Relaxed crystal structures

La2Zn6Ge3 (P-62m), relaxed in PBE:
{"group": "P-62m", "cell": {"a": 7.738, "c": 4.16}, "sites": [["La", "2c", "1/3", "2/3", 0], ["Zn", "3f", 0.1884, 0, 0], ["Zn", "3g", 0.7121, 0, 0.5], ["Ge", "3g", 0.3797, 0, 0.5]]}

LaAuGe (P63mc), relaxed in PBE:
{"group": "P6_3mc", "cell": {"a": 4.541, "c": 8.096}, "sites": [["La", "2a", 0, 0, 0], ["Au", "2b", "1/3", "2/3", 0.2643], ["Ge", "2b", "1/3", "2/3", 0.7201]]}

LaIrGe3 (I4mm), relaxed in PBE:
{"group": "I4mm", "cell": {"a": 4.474, "c": 10.175}, "sites": [["La", "2a", 0, 0, 0], ["Ir", "2a", 0, 0, 0.6598], ["Ge", "2a", 0, 0, 0.4219], ["Ge", "4b", 0, 0.5, 0.2636]]}

LaPtGeH (I41md), relaxed in PBE:
{"group": "I4_1md", "cell": {"a": 4.266, "c": 15.489}, "sites": [["La", "4a", 0, 0, 0], ["Pt", "4a", 0, 0, 0.5826], ["Ge", "4a", 0, 0, 0.4193], ["H", "4a", 0, 0, 0.8356]]}

La2MgPtGe2 (P3m1), relaxed in PBE:
{"group": "P3m1", "cell": {"a": 4.514, "c": 8.301}, "sites": [["La", "1a", 0, 0, 0], ["La", "1a", 0, 0, 0.5529], ["Mg", "1b", "1/3", "2/3", 0.2924], ["Ge", "1c", "2/3", "1/3", 0.2633], ["Pt", "1c", "2/3", "1/3", 0.7847], ["Ge", "1b", "1/3", "2/3", 0.7605]]}

LaCuGe (P63/mmc), relaxed in PBE:
{"group": "P6_3/mmc", "cell": {"a": 4.339, "c": 8.179}, "sites": [["La", "2a", 0, 0, 0], ["Cu", "2c", "1/3", "2/3", 0.25], ["Ge", "2d", "1/3", "2/3", 0.75]]}

La3Au4Ge4 (Immm), no spin, relaxed in PBE:
{"group": "Immm", "cell": {"a": 15.053, "b": 7.214, "c": 4.555}, "sites": [["La", "2d", 0.5, 0, 0.5], ["La", "4e", 0.1308, 0, 0], ["Au", "8n", 0.3363, 0.1953, 0], ["Ge", "4f", 0.2174, 0.5, 0], ["Ge", "4h", 0, 0.1798, 0.5]]}

La2GeHI (R3m), relaxed in PBE:
{"group": "R3m", "cell": {"a": 4.346, "c": 24.915}, "sites": [["Ge", "3a", 0, 0, 0], ["La", "3a", 0, 0, 0.4082], ["La", "3a", 0, 0, 0.6057], ["H", "3a", 0, 0, 0.748], ["I", "3a", 0, 0, 0.1749]]}
